Relaxed structures from a DFT study of these cases:
- solid Ti(C13H21)Cl3 (C13H21 has SMILES CCCC[c-]1c(C)c(C)c(C)c1C); molecular crystal, 8 formula units per primitive cell
- gaseous Ti(C13H21)Cl3 (C13H21 has SMILES CCCC[c-]1c(C)c(C)c(C)c1C); 8 formula units per primitive cell

They can include metastable forms, forms that only their symmetry keeps from distorting, and reference structures, such as a clean host or a free molecule. Many lattices were held, and may come from another functional.

The crystal (Ti(C13H21)Cl3), relaxed in rev-vdW-DF2 with the lattice free:
{"group": "Pbca", "cell": {"a": 13.062, "b": 15.049, "c": 15.484}, "sites": [["C", "8c", 0.0899, 0.6744, 0.9005], ["C", "8c", 0.0999, 0.7245, 0.7003], ["C", "8c", 0.1079, 0.6104, 0.8277], ["C", "8c", 0.1103, 0.6335, 0.738], ["C", "8c", 0.1297, 0.5175, 0.8344], ["C", "8c", 0.1328, 0.5551, 0.6895], ["C", "8c", 0.1329, 0.2149, 0.992], ["C", "8c", 0.1438, 0.0168, 0.2491], ["C", "8c", 0.144, 0.0354, 0.4151], ["C", "8c", 0.1492, 0.5527, 0.5941], ["C", "8c", 0.1671, 0.1117, 0.229], ["C", "8c", 0.1883, 0.7242, 0.9271], ["C", "8c", 0.2291, 0.164, 0.9655], ["Cl", "8c", 0.0721, 0.5438, 0.3608], ["Cl", "8c", 0.0901, 0.5518, 0.1351], ["Cl", "8c", 0.1295, 0.1523, 0.7407], ["H", "8c", 0.0315, 0.7234, 0.881], ["H", "8c", 0.0521, 0.7248, 0.6417], ["H", "8c", 0.0587, 0.6388, 0.9571], ["H", "8c", 0.0668, 0.7281, 0.2466], ["H", "8c", 0.0744, 0.1703, 0.0196], ["H", "8c", 0.0953, 0.5964, 0.5596], ["H", "8c", 0.0983, 0.2484, 0.9357], ["H", "8c", 0.1048, 0.0055, 0.4707], ["H", "8c", 0.1159, 0.1038, 0.4074], ["H", "8c", 0.1178, 0.1574, 0.2659], ["H", "8c", 0.1408, 0.0146, 0.0676], ["H", "8c", 0.1501, 0.2335, 0.5407], ["H", "8c", 0.1575, 0.1267, 0.1601], ["H", "8c", 0.1673, 0.7241, 0.4747], ["H", "8c", 0.1763, 0.7495, 0.6816], ["H", "8c", 0.208, 0.1123, 0.918], ["H", "8c", 0.2195, 0.7403, 0.3704], ["H", "8c", 0.2265, 0.0392, 0.4302], ["H", "8c", 0.2276, 0.5759, 0.5796], ["H", "8c", 0.2387, 0.6288, 0.022], ["H", "8c", 0.2471, 0.1267, 0.2469], ["Ti", "8c", 0.0262, 0.0329, 0.7418]]}

A free molecule (13 C, 3 Cl, 21 H and 1 Ti atoms), relaxed in rev-vdW-DF2:
38
pbc="F F F"
H 3.038 -1.449 -2.922
H 2.004 -2.769 -3.513
H 3.272 -3.102 -2.312
H -3.113 0.952 -1.73
H -3.522 2.014 -0.361
H -3.832 0.27 -0.253
H -0.335 3.883 0.663
H -0.714 3.614 -1.052
H -2.016 3.596 0.162
H -2.862 -1.754 0.282
H -1.31 -2.565 0.568
H -1.763 -2.068 -1.08
H 2.277 2.001 -0.208
H 2.413 1.293 1.42
H 1.633 2.871 1.204
H 0.757 -1.372 -1.839
H 0.981 -3.016 -1.229
H 2.746 -0.607 -0.504
H 2.972 -2.251 0.106
H 0.741 -2.186 1.229
H 1.822 -0.917 1.803
Cl 0.258 1.813 3.565
Cl -1.491 -1.22 3.222
Cl -3.106 1.847 2.544
C 2.51 -2.369 -2.623
C -3.126 1.026 -0.628
C -0.972 3.306 -0.023
C -1.803 -1.777 -0.016
C 1.758 1.875 0.758
C 1.522 -2.089 -1.491
C 2.206 -1.535 -0.241
C 1.241 -1.251 0.927
C -1.748 0.816 -0.09
C -0.772 1.834 0.149
C -1.143 -0.449 0.177
C 0.445 1.195 0.539
C 0.211 -0.216 0.58
Ti -1.179 0.755 2.22

A free molecule (13 C, 3 Cl, 21 H and 1 Ti atoms), relaxed in rev-vdW-DF2:
38
pbc="F F F"
H 3.402 1.546 -2.461
H 2.576 1.218 -4.001
H 3.786 0.073 -3.378
H -3.127 1.862 -0.687
H -3.735 1.369 0.912
H -3.821 0.242 -0.456
H -0.883 1.767 3.432
H -1.094 2.977 2.149
H -2.47 1.971 2.661
H -2.623 -1.325 -1.644
H -1.001 -1.997 -1.899
H -1.403 -0.381 -2.53
H 2.004 1.428 1.785
H 2.132 -0.299 2.201
H 1.17 0.787 3.221
H 1.054 0.691 -2.074
H 1.434 -0.778 -2.982
H 2.831 0.113 -0.394
H 3.221 -1.351 -1.304
H 0.931 -2.262 -0.904
H 1.8 -1.943 0.596
Cl -0.108 -1.885 3.496
Cl -1.653 -3.321 0.685
Cl -3.402 -0.973 2.662
C 2.967 0.75 -3.086
C -3.202 1.017 0.02
C -1.387 1.963 2.475
C -1.553 -1.073 -1.682
C 1.448 0.56 2.182
C 1.875 -0.004 -2.328
C 2.396 -0.662 -1.051
C 1.326 -1.451 -0.271
C -1.836 0.51 0.354
C -1.014 0.952 1.438
C -1.088 -0.433 -0.414
C 0.249 0.294 1.33
C 0.198 -0.581 0.199
Ti -1.398 -1.369 1.746

A free molecule (13 C, 3 Cl, 21 H and 1 Ti atoms), relaxed in rev-vdW-DF2:
38
pbc="F F F"
H 2.768 -3.08 -1.553
H 3.621 -1.929 -2.607
H 2.37 -2.997 -3.284
H 2.02 2.524 1.629
H 0.599 3.061 2.556
H 0.817 3.6 0.88
H -0.992 -0.239 3.792
H 0.772 -0.021 3.696
H -0.294 1.393 3.838
H 0.149 3.117 -1.258
H -0.285 1.786 -2.352
H 1.381 1.931 -1.744
H -0.47 -2.599 1.582
H -1.988 -2.312 0.704
H -1.842 -1.821 2.404
H 1.888 -0.73 -1.241
H 1.487 -0.644 -2.961
H 0.291 -2.649 -0.963
H -0.1 -2.58 -2.685
H -1.029 -0.275 -2.424
H -1.869 -1.457 -1.427
Cl -3.515 0.51 2.27
Cl -3.3 1.249 -1.177
Cl -2.128 3.561 1.195
C 2.643 -2.391 -2.405
C 0.941 2.747 1.56
C -0.199 0.399 3.379
C 0.317 2.051 -1.472
C -1.302 -1.886 1.45
C 1.575 -1.341 -2.107
C 0.206 -1.961 -1.823
C -0.907 -0.931 -1.547
C 0.209 1.538 1.075
C -0.272 0.468 1.887
C -0.026 1.195 -0.294
C -0.777 -0.553 1.021
C -0.618 -0.108 -0.328
Ti -2.14 1.374 0.731
